Relaxed surfaces of MnB (Cmcm)

Miller indices refer to the conventional cell with roughly a = 2.9 Å, b = 7.5 Å, c = 2.9 Å. A slab's termination, or an adsorbate's site, needn't be the most stable one. Unless it was free, the lattice is the bulk crystal's, which may come from another functional.

A (111) slab with S added as an adsorbate (B30Mn30S, net moment 57.9 μB), relaxed in RPBE with the first 30 atoms held:
61
Lattice="-5.195 4.0757 0 -7.1228 -4.0757 0 0 0 23.1526" pbc="T T F"
Mn -6.12 -2.206 6.041
B -11.274 -0.27 5.966
B -7.168 -0.27 5.966
B -3.062 -0.27 5.966
Mn -7.209 1.87 6.041
Mn -3.103 1.87 6.041
B -8.157 -1.639 6.481
B -4.051 -1.639 6.481
Mn -9.245 0.242 6.549
Mn -5.139 0.242 6.549
Mn -1.033 0.242 6.549
B -5.14 2.436 6.481
B -7.198 -2.45 7.911
B -8.287 1.626 7.911
B -4.181 1.626 7.911
Mn -11.303 -0.28 8.099
Mn -7.197 -0.28 8.099
Mn -3.091 -0.28 8.099
Mn -9.222 -1.894 8.496
Mn -5.116 -1.894 8.496
Mn -6.205 2.182 8.496
B -9.246 0.279 8.669
B -5.14 0.279 8.669
B -1.034 0.279 8.669
B -8.273 -0.546 9.965
B -4.167 -0.546 9.965
B -5.256 3.529 9.965
Mn -7.191 -2.444 10.104
Mn -8.28 1.632 10.104
Mn -4.174 1.632 10.104
Mn -10.319 0.004 10.545
Mn -2.111 0.004 10.545
Mn -6.217 0.009 10.553
B -9.243 -1.893 10.684
B -5.134 -1.895 10.684
B -6.227 2.181 10.699
B -8.271 -2.714 11.976
B -9.355 1.357 11.981
B -5.248 1.359 12.004
Mn -4.184 -0.549 12.148
Mn -5.276 3.533 12.148
Mn -8.296 -0.539 12.163
Mn -6.213 -2.162 12.541
Mn -3.202 1.914 12.548
Mn -7.297 1.911 12.597
B -10.323 0.006 12.731
B -6.207 0.016 12.747
B -2.111 0.013 12.729
Mn -8.279 -2.676 14.097
B -5.244 -0.846 14.111
Mn -9.382 1.375 14.114
B -6.36 3.315 14.111
B -9.362 -0.808 14.155
Mn -5.252 1.368 14.181
Mn -7.276 -0.292 14.579
Mn -11.409 -0.244 14.585
Mn -3.201 -0.202 14.584
B -6.259 -2.189 14.675
B -3.23 1.913 14.681
B -7.376 1.99 14.823
S -6.475 1.09 16.177

A (111) slab with S added as an adsorbate (B30Mn30S, net moment 58.1 μB), relaxed in RPBE with the first 30 atoms held:
61
Lattice="-5.195 4.0757 0 -7.1228 -4.0757 0 0 0 23.1526" pbc="T T F"
Mn -6.12 -2.206 6.041
B -11.274 -0.27 5.966
B -7.168 -0.27 5.966
B -3.062 -0.27 5.966
Mn -7.209 1.87 6.041
Mn -3.103 1.87 6.041
B -8.157 -1.639 6.481
B -4.051 -1.639 6.481
Mn -9.245 0.242 6.549
Mn -5.139 0.242 6.549
Mn -1.033 0.242 6.549
B -5.14 2.436 6.481
B -7.198 -2.45 7.911
B -8.287 1.626 7.911
B -4.181 1.626 7.911
Mn -11.303 -0.28 8.099
Mn -7.197 -0.28 8.099
Mn -3.091 -0.28 8.099
Mn -9.222 -1.894 8.496
Mn -5.116 -1.894 8.496
Mn -6.205 2.182 8.496
B -9.246 0.279 8.669
B -5.14 0.279 8.669
B -1.034 0.279 8.669
B -8.273 -0.546 9.965
B -4.167 -0.546 9.965
B -5.256 3.529 9.965
Mn -7.191 -2.444 10.104
Mn -8.28 1.632 10.104
Mn -4.174 1.632 10.104
Mn -10.32 0.003 10.55
Mn -6.217 0.005 10.546
Mn -2.112 0.002 10.55
B -9.241 -1.895 10.682
B -5.129 -1.895 10.689
B -6.229 2.181 10.692
B -8.264 -2.72 11.974
B -9.355 1.357 12.001
B -5.253 1.352 11.974
Mn -8.288 -0.552 12.149
Mn -5.27 3.527 12.148
Mn -4.186 -0.542 12.154
Mn -6.206 -2.168 12.546
Mn -3.189 1.91 12.548
Mn -7.299 1.908 12.597
B -10.314 0.007 12.744
B -6.224 0.004 12.732
B -2.105 0.004 12.734
Mn -8.271 -2.683 14.092
B -9.372 -0.824 14.139
B -5.288 -0.793 14.132
Mn -5.21 1.367 14.083
B -6.301 3.306 14.096
Mn -9.421 1.39 14.169
Mn -3.179 -0.261 14.633
Mn -11.397 -0.248 14.621
Mn -7.309 -0.235 14.636
B -6.288 -2.169 14.672
B -3.219 1.883 14.688
B -7.128 1.943 14.803
S -8.367 1.996 16.157
